Relaxed structures from a DFT study of an extra C atom in amorphous Ta4N5

They can include metastable forms, forms that only their symmetry keeps from distorting, and reference structures, such as a clean host or a free molecule. Many lattices were held, and may come from another functional. Learned potentials proposed many of the starting structures, and made any amorphous part.

A cell of the glass after its guest was taken out (65 N and 52 Ta atoms), relaxed in r2SCAN:
117
Lattice="11.1636 0.2478 0.2012 0.2435 11.2191 0.0495 0.196 0.0477 11.1104" pbc="T T T"
Ta 1.375 3.401 0.245
N 5.848 4.29 0.224
N 1.564 8.74 0.172
Ta 11.323 10.558 0.285
N 0.374 1.333 0.405
N 3.059 4.661 0.649
N 7.849 9.69 0.551
N 5.247 6.862 0.677
N 5.859 1.384 0.832
Ta 3.593 8.389 0.791
Ta 4.464 2.884 0.975
N 0.31 5.151 1.041
Ta 7.114 5.723 1.026
N 10.274 8.858 1.107
N 3.715 10.661 1.519
N 8.9 4.781 1.596
Ta 6.419 8.37 1.57
Ta 2.019 0.935 1.737
N 2.366 7.016 1.778
N 0.861 10.58 2.048
N 8.063 0.747 2.089
N 1.501 2.995 2.227
Ta 0.88 8.405 2.188
Ta 10.211 1.047 2.324
Ta 10.021 6.67 2.335
Ta 8.961 9.841 2.327
Ta 1.851 5.209 2.57
N 4.557 8.351 2.688
N 4.121 2.366 2.762
N 6.72 6.466 2.844
Ta 6.326 1.496 2.887
N 6.668 3.504 3.342
N 7.172 9.302 3.308
Ta 8.584 4.121 3.475
N 9.91 8.332 3.509
Ta 3.858 10.108 3.464
N 9.86 2.638 3.627
N 3.737 5.293 3.604
N 5.109 0.168 3.712
Ta 3.208 7.303 3.857
Ta 0.717 2.579 3.97
N 2.083 8.95 4.043
N 10.079 10.992 3.974
Ta 1.173 10.852 4.118
N 0.786 4.638 4.227
Ta 5.713 5.17 4.247
Ta 7.849 7.502 4.164
N 9.293 5.865 4.28
N 7.33 0.97 4.733
Ta 3.958 1.705 4.694
Ta 6.637 10.28 5.085
Ta 10.168 9.381 5.226
Ta 9.182 1.362 5.329
N 4.955 9.24 5.33
N 3.061 11.231 5.288
N 2.229 2.691 5.355
Ta 2.735 4.687 5.421
Ta 6.475 2.794 5.537
N 11.273 1.28 5.642
N 4.626 3.802 5.605
N 6.426 6.629 5.565
N 8.219 9.021 5.69
N 8.582 3.32 5.765
Ta 10.88 5.982 5.777
N 11.391 7.785 5.793
N 3.241 6.887 6.02
Ta 8.037 5.315 6.095
Ta 1.838 8.622 6.338
N 5.025 1.347 6.483
Ta 1.728 1.135 6.669
Ta 4.946 7.817 6.732
N 1.135 5.047 6.841
Ta 4.181 10.458 7.09
N 9.409 6.461 7.262
N 10.586 9.654 7.3
Ta 8.493 10.105 7.371
N 6.396 10.276 7.39
N 8.612 0.884 7.454
N 1.927 10.37 7.475
Ta 4.3 3.334 7.623
Ta 8.756 2.949 7.841
Ta 6.416 1.111 7.959
N 7.396 4.649 7.964
N 2.666 2.32 8.124
Ta 2.701 5.921 8.059
N 1.461 7.698 8.094
Ta 10.562 7.823 8.225
N 0.366 1.546 8.326
Ta 0.984 3.636 8.334
N 6.059 7.654 8.487
Ta 11.066 11.117 8.542
Ta 7.757 6.644 8.554
N 4.443 5.034 8.679
N 10.117 4.007 9.039
N 8.659 8.648 8.961
N 5.36 2.415 9.135
N 3.841 10.794 9.225
Ta 2.354 9.238 9.304
Ta 6.783 3.633 9.577
Ta 6.707 9.256 9.605
Ta 2.008 1.078 9.708
N 1.494 4.959 9.693
N 6.775 11.287 9.802
N 3.339 7.298 9.996
N 8.281 2.45 10.102
N 10.848 7.129 10.146
N 9.963 11.301 10.172
Ta 10.328 2.254 10.269
N 8.316 5.993 10.354
Ta 4.504 5.729 10.632
Ta 10.277 5.219 10.8
Ta 4.85 11.352 10.932
Ta 1.57 6.653 11.001
Ta 9.066 7.986 10.995
N 3.257 1.907 11.121
Ta 7.972 0.59 11.21
N 5.506 9.36 11.167

A cell of the glass after its guest was taken out (65 N and 52 Ta atoms), relaxed in r2SCAN:
117
Lattice="11.1636 0.2478 0.2012 0.2435 11.2191 0.0495 0.196 0.0477 11.1104" pbc="T T T"
N 5.882 4.285 0.226
N 1.588 8.739 0.168
Ta 1.359 3.397 0.251
Ta 11.369 10.575 0.305
N 0.393 1.312 0.419
N 3.071 4.641 0.654
N 5.317 6.894 0.668
N 7.888 9.629 0.675
N 5.829 1.237 0.774
Ta 3.615 8.41 0.791
Ta 4.461 2.868 0.95
N 0.323 5.172 1.033
Ta 7.1 5.792 1.022
N 10.326 8.857 1.172
N 3.644 10.622 1.542
N 8.892 4.807 1.562
Ta 6.423 8.465 1.564
Ta 2.019 0.978 1.772
N 2.401 6.999 1.769
N 8.061 0.733 2.098
N 0.86 10.578 2.084
N 1.446 3.022 2.226
Ta 0.939 8.398 2.208
Ta 10.194 1.046 2.328
Ta 10.058 6.663 2.372
Ta 9.038 9.84 2.41
Ta 1.857 5.195 2.567
N 4.04 2.284 2.7
N 4.585 8.385 2.664
Ta 6.316 1.468 2.828
N 6.784 6.45 2.901
N 6.627 3.448 3.335
Ta 8.54 4.13 3.405
N 7.21 9.243 3.36
Ta 3.828 10.089 3.478
N 9.848 2.683 3.619
N 3.702 5.213 3.555
N 9.972 8.296 3.594
N 5.109 0.129 3.669
Ta 3.329 7.231 3.893
Ta 0.712 2.592 3.996
N 10.054 10.992 4.036
N 2.114 8.891 4.067
Ta 1.152 10.853 4.149
Ta 7.934 7.507 4.225
N 0.845 4.641 4.262
Ta 5.705 5.358 4.327
N 9.344 5.82 4.257
Ta 3.898 1.665 4.65
N 7.283 0.962 4.759
Ta 6.646 10.323 5.047
N 2.986 11.193 5.242
Ta 9.175 1.413 5.33
N 4.913 9.248 5.319
Ta 10.142 9.38 5.275
N 2.251 2.697 5.387
Ta 6.423 2.805 5.471
Ta 2.777 4.722 5.452
N 11.236 1.308 5.636
N 4.676 3.915 5.633
N 6.664 6.612 5.684
N 8.501 3.252 5.775
Ta 10.901 5.94 5.795
N 8.222 9.105 5.834
N 3.126 6.912 6.047
N 11.341 7.813 5.959
Ta 8.193 5.228 6.113
Ta 1.792 8.666 6.31
Ta 5.007 7.624 6.391
N 4.946 1.454 6.483
Ta 1.685 1.179 6.695
N 1.176 5.055 6.865
Ta 4.183 10.634 6.963
N 6.319 10.421 7.16
N 9.43 6.484 7.314
N 8.656 0.831 7.415
N 10.41 9.696 7.366
N 1.889 10.391 7.523
Ta 4.294 3.328 7.631
Ta 8.319 10.048 7.709
Ta 6.442 1.145 7.91
Ta 8.797 2.942 7.859
N 7.487 4.683 8.014
N 2.625 2.376 8.136
Ta 2.718 5.918 8.093
N 1.516 7.731 8.12
Ta 10.619 7.827 8.183
N 0.311 1.565 8.308
Ta 0.92 3.658 8.325
N 6.045 7.62 8.262
Ta 7.774 6.706 8.527
Ta 11.031 11.138 8.53
N 4.47 4.992 8.741
N 8.759 8.519 9.045
N 10.081 3.996 9.145
Ta 5.768 9.448 9.053
N 4.027 10.747 9.115
N 5.386 2.344 9.158
Ta 2.38 9.239 9.291
N 7.132 10.943 9.479
Ta 6.78 3.622 9.564
Ta 2.019 1.086 9.694
N 1.505 4.949 9.683
N 3.392 7.289 9.992
N 8.241 2.378 10.076
N 10.887 7.148 10.18
N 9.998 11.263 10.198
Ta 10.312 2.239 10.308
N 8.302 6.121 10.37
Ta 4.527 5.71 10.658
Ta 10.274 5.266 10.826
Ta 4.495 0.142 11.018
Ta 1.605 6.652 10.985
Ta 9.13 8.047 11.012
N 3.22 1.942 11.107
N 5.537 9.404 11.12
Ta 8.026 0.511 11.204

A cell of the glass after its guest was taken out (65 N and 52 Ta atoms), relaxed in r2SCAN:
117
Lattice="11.1636 0.2478 0.2012 0.2435 11.2191 0.0495 0.196 0.0477 11.1104" pbc="T T T"
N 1.548 8.74 0.135
Ta 1.365 3.403 0.222
N 5.86 4.24 0.207
Ta 11.295 10.572 0.259
N 0.322 1.341 0.392
N 7.832 9.692 0.548
N 3.079 4.635 0.68
N 5.258 6.865 0.659
Ta 3.574 8.382 0.739
N 5.851 1.36 0.848
Ta 4.46 2.857 0.945
N 0.314 5.146 1.046
Ta 7.109 5.691 1.023
N 10.273 8.864 1.093
N 3.668 10.722 1.408
N 8.894 4.776 1.604
Ta 6.416 8.364 1.564
Ta 1.954 0.941 1.705
N 2.327 6.996 1.713
N 0.829 10.571 2.038
N 8.058 0.755 2.112
Ta 0.881 8.399 2.145
N 1.528 3.008 2.219
Ta 10.182 1.036 2.329
Ta 10.027 6.679 2.324
Ta 8.95 9.837 2.313
Ta 1.939 5.199 2.502
N 4.55 8.428 2.616
N 4.178 2.458 2.773
N 6.705 6.466 2.838
Ta 6.337 1.515 2.888
N 7.161 9.275 3.296
Ta 3.818 10.193 3.329
N 6.704 3.496 3.375
Ta 8.61 4.126 3.485
N 9.914 8.329 3.482
N 9.885 2.644 3.644
N 5.095 0.172 3.691
N 3.629 5.609 3.727
Ta 0.741 2.591 3.966
N 10.065 10.985 3.978
N 2.147 8.909 4.059
Ta 1.172 10.828 4.108
N 0.927 4.714 4.222
Ta 7.852 7.485 4.153
Ta 5.76 5.14 4.292
N 9.333 5.864 4.287
Ta 3.613 7.614 4.271
Ta 3.952 1.711 4.666
N 7.309 0.925 4.759
Ta 6.574 10.249 5.056
N 4.903 9.058 5.219
Ta 10.184 9.361 5.197
Ta 9.172 1.342 5.335
N 3.055 11.232 5.26
N 2.251 2.73 5.365
Ta 2.754 4.763 5.481
N 0.288 7.516 5.489
N 11.271 1.28 5.629
Ta 6.465 2.78 5.572
N 4.642 3.868 5.61
N 6.471 6.615 5.581
N 8.224 9.035 5.653
N 8.571 3.289 5.795
Ta 10.93 5.986 5.779
Ta 8.06 5.291 6.081
N 3.31 6.839 6.237
Ta 1.795 8.642 6.383
N 4.964 1.393 6.48
Ta 1.7 1.147 6.635
N 1.176 5.092 6.884
Ta 4.983 7.881 6.918
Ta 4.152 10.449 7.048
N 9.435 6.47 7.244
N 10.607 9.608 7.271
N 6.358 10.243 7.254
Ta 8.476 10.046 7.369
N 8.623 0.842 7.455
N 1.878 10.406 7.477
Ta 4.265 3.285 7.594
Ta 6.369 1.063 7.931
Ta 8.71 2.92 7.88
N 7.45 4.677 7.976
N 2.614 2.304 8.113
Ta 2.767 5.938 8.14
N 1.454 7.685 8.125
N 0.327 1.556 8.318
Ta 0.951 3.631 8.324
Ta 10.554 7.809 8.257
Ta 10.966 11.148 8.502
Ta 7.798 6.62 8.567
N 6.113 7.647 8.595
N 4.53 4.905 8.742
N 10.103 4.013 9.039
N 8.697 8.628 8.972
N 5.245 2.208 9.19
N 3.805 10.833 9.182
Ta 2.341 9.251 9.29
Ta 6.607 3.597 9.455
Ta 1.948 1.059 9.673
N 1.546 4.915 9.696
Ta 6.784 9.231 9.733
N 6.838 11.243 9.754
N 3.349 7.276 9.966
N 8.207 2.492 10.101
N 10.84 7.091 10.156
N 9.92 11.31 10.159
Ta 10.263 2.259 10.272
N 8.324 5.998 10.376
Ta 4.532 5.692 10.653
Ta 4.637 0.183 10.772
Ta 10.243 5.206 10.832
Ta 1.567 6.651 10.968
Ta 9.077 7.969 11.012
N 3.199 1.899 11.099
Ta 7.98 0.628 11.224
N 5.485 9.4 11.183

A cell of the glass with one added C atom (1 C, 65 N and 52 Ta atoms), relaxed in r2SCAN:
118
Lattice="11.4578 0.0755 -0.0784 0.0746 11.0263 -0.0759 -0.0789 -0.076 11.0974" pbc="T T T"
N 3.591 3.175 -0.041
Ta 6.373 7.707 0.085
Ta 4.388 5.247 0.218
Ta 10.695 4.757 0.269
N 0.268 6.58 0.329
Ta 9.741 10.11 0.299
Ta 0.821 8.607 0.476
N 8.133 8.591 0.548
Ta 3.744 8.66 0.668
N 3.769 10.63 0.744
N 6.79 0.879 0.813
Ta 5.52 2.606 0.786
N 1.593 1.608 0.997
N 6.31 5.922 1.067
N 10.457 0.972 1.189
N 1.134 4.144 1.212
Ta 9.94 7.482 1.188
Ta 8.566 1.958 1.252
Ta 8.199 5.034 1.638
N 2.434 7.823 1.838
N 5.578 8.724 1.867
N 1.01 10.008 1.903
N 6.882 3.332 2.028
N 9.838 3.76 1.963
N 3.457 5.283 2.013
Ta 1.427 6.059 1.975
Ta 5.416 10.967 2.043
Ta 2.867 3.302 2.127
N 4.172 1.699 2.157
Ta 0.076 2.51 2.163
N 9.682 9.476 2.329
Ta 2.44 0.288 2.509
Ta 7.683 8.831 2.598
N 8.622 6.945 2.794
Ta 5.599 4.867 2.901
Ta 11.012 10.93 2.99
N 8.872 1.517 3.324
Ta 10.163 5.253 3.483
Ta 1.491 8.753 3.488
N 6.723 10.263 3.582
N 7.733 4.886 3.717
N 0.671 6.164 3.755
C 4.343 10.747 3.754
N 5.416 6.542 4.04
Ta 10.299 8.079 3.975
Ta 7.321 2.789 4.059
N 2.82 3.437 4.146
Ta 5.195 8.658 4.072
N 11.314 3.575 4.175
Ta 4.485 1.907 4.261
N 1.372 10.802 4.255
Ta 1.38 1.995 4.597
Ta 7.569 6.844 4.729
N 3.225 8.499 4.75
N 8.524 8.785 4.739
N 5.435 3.791 4.753
Ta 9.96 2.047 4.957
N 9.771 6.379 5.305
Ta 3.176 10.528 5.342
Ta 7.743 10.593 5.287
Ta 1.068 4.943 5.398
N 0.522 8.386 5.378
N 6.503 1.517 5.684
N 8.562 3.362 5.705
Ta 11.417 10.495 5.804
N 3.073 1.553 5.855
N 2.967 5.671 5.863
N 6.041 8.122 5.852
N 9.372 0.338 6.021
Ta 5.131 6.229 6.107
Ta 3.37 3.6 6.194
Ta 2.304 7.46 6.216
N 0.225 1.503 6.262
N 7.089 5.654 6.332
Ta 6.534 3.585 6.557
Ta 10.991 7.342 6.824
N 11.337 4.83 6.889
Ta 9.245 4.912 6.887
N 1.837 10.225 7.006
N 7.293 10.135 7.131
N 4.513 10.586 7.102
N 4.835 4.585 7.434
N 4.113 7.546 7.545
N 10.703 9.399 7.508
Ta 5.955 0.985 7.666
Ta 0.222 2.88 7.755
Ta 5.607 9.118 7.75
Ta 2.975 0.898 7.87
Ta 9.243 10.833 7.926
N 1.244 7.45 8.044
N 2.337 2.945 8.13
N 9.528 6.674 8.053
N 7.988 4.15 8.308
N 10.494 1.251 8.522
Ta 1.052 9.518 8.714
N 7.695 1.192 8.865
Ta 4.306 3.369 8.905
Ta 2.977 7.069 9.091
Ta 9.108 2.652 9.222
N 4.599 1.288 9.319
N 1.794 0.338 9.432
N 7.01 6.901 9.387
N 8.702 9.66 9.508
Ta 8.821 7.592 9.566
N 11.101 3.51 9.696
N 2.842 5.172 9.669
N 5.769 9.287 9.791
Ta 7.359 4.953 9.959
Ta 7.065 10.776 10.063
N 2.296 8.643 10.165
Ta 1.625 3.691 10.285
N 5.73 3.911 10.341
N 11.355 10.124 10.263
Ta -0.045 1.113 10.493
N 4.37 7.061 10.637
Ta 2.999 1.062 10.787
N 8.996 5.974 10.918
N 8.402 3.437 10.992

A cell of the glass after its guest was taken out (65 N and 52 Ta atoms), relaxed in r2SCAN:
117
Lattice="11.4578 0.0755 -0.0784 0.0746 11.0263 -0.0759 -0.0789 -0.076 11.0974" pbc="T T T"
N 3.647 3.096 0.021
Ta 6.353 7.718 0.106
Ta 4.431 5.235 0.215
Ta 10.724 4.76 0.258
N 0.262 6.59 0.32
Ta 9.738 10.101 0.271
Ta 0.816 8.608 0.413
N 8.089 8.646 0.548
Ta 3.769 8.729 0.676
N 1.483 1.605 0.775
N 3.743 10.717 0.78
N 6.668 0.761 0.896
Ta 5.462 2.555 0.998
N 10.404 0.99 1.126
N 6.337 5.909 1.054
Ta 9.921 7.503 1.198
Ta 8.478 1.928 1.292
N 1.173 4.152 1.277
Ta 8.245 5.038 1.635
N 2.427 7.88 1.806
N 0.944 10.018 1.839
N 5.546 8.687 1.917
N 6.953 3.349 2.038
N 9.867 3.776 1.964
N 3.493 5.38 1.993
Ta 1.438 6.101 1.956
Ta 0.063 2.517 2.104
Ta 2.972 3.447 2.23
N 4.038 1.716 2.299
N 9.647 9.494 2.32
Ta 5.244 11.008 2.307
Ta 2.262 0.441 2.397
Ta 7.625 8.865 2.608
N 8.569 6.991 2.784
Ta 5.657 4.872 2.892
Ta 10.961 10.982 2.954
N 8.889 1.491 3.325
Ta 1.475 8.809 3.45
Ta 10.18 5.263 3.5
N 7.781 4.897 3.728
N 0.702 6.125 3.731
N 6.533 10.213 3.723
Ta 10.273 8.117 3.96
Ta 7.36 2.802 4.072
N 5.431 6.492 4.092
Ta 5.206 8.535 4.12
N 2.793 3.513 4.222
N 11.334 3.563 4.157
N 1.351 10.839 4.176
Ta 4.506 2.057 4.32
Ta 1.376 2.004 4.617
Ta 7.595 6.837 4.744
N 3.226 8.543 4.662
N 8.507 8.814 4.722
N 5.507 3.857 4.824
Ta 9.968 2.034 4.961
Ta 3.277 10.591 5.055
N 9.782 6.41 5.294
N 0.531 8.387 5.323
Ta 7.72 10.591 5.306
Ta 1.102 4.944 5.394
N 6.544 1.55 5.712
N 8.594 3.376 5.73
N 3.098 1.561 5.821
Ta 11.443 10.495 5.752
N 2.984 5.692 5.893
N 6.06 8.078 5.904
N 9.374 0.337 6.013
Ta 5.157 6.173 6.157
Ta 2.355 7.512 6.191
N 0.256 1.482 6.282
Ta 3.321 3.607 6.3
N 7.147 5.654 6.363
Ta 6.56 3.585 6.602
Ta 11.018 7.339 6.791
N 11.341 4.84 6.878
Ta 9.232 4.945 6.909
N 1.937 10.169 6.852
N 4.567 10.572 6.972
N 7.317 10.124 7.141
N 4.848 4.562 7.501
N 10.746 9.425 7.469
N 4.122 7.519 7.579
Ta 2.98 0.81 7.734
Ta 5.975 0.965 7.66
Ta 5.606 9.118 7.744
Ta 0.256 2.9 7.764
Ta 9.251 10.823 7.919
N 9.555 6.718 8.05
N 1.272 7.449 8.013
N 2.379 2.878 8.147
N 7.979 4.162 8.334
N 10.46 1.278 8.465
Ta 1.098 9.515 8.624
N 7.687 1.166 8.918
Ta 4.359 3.297 8.958
Ta 2.977 7.012 9.106
N 4.554 1.201 9.245
Ta 9.092 2.657 9.21
N 1.757 0.33 9.309
N 6.998 6.881 9.415
N 8.679 9.646 9.495
Ta 8.801 7.585 9.573
N 11.112 3.488 9.708
N 2.851 5.104 9.721
N 5.72 9.275 9.802
Ta 7.343 4.933 10.014
N 2.317 8.651 10.129
Ta 7.03 10.751 10.116
N 11.348 10.078 10.184
Ta 11.372 1.122 10.345
Ta 1.665 3.542 10.369
N 5.758 3.825 10.405
Ta 3.004 1.005 10.653
N 4.341 7.058 10.667
N 9.007 5.974 10.935
N 8.447 3.402 11.005
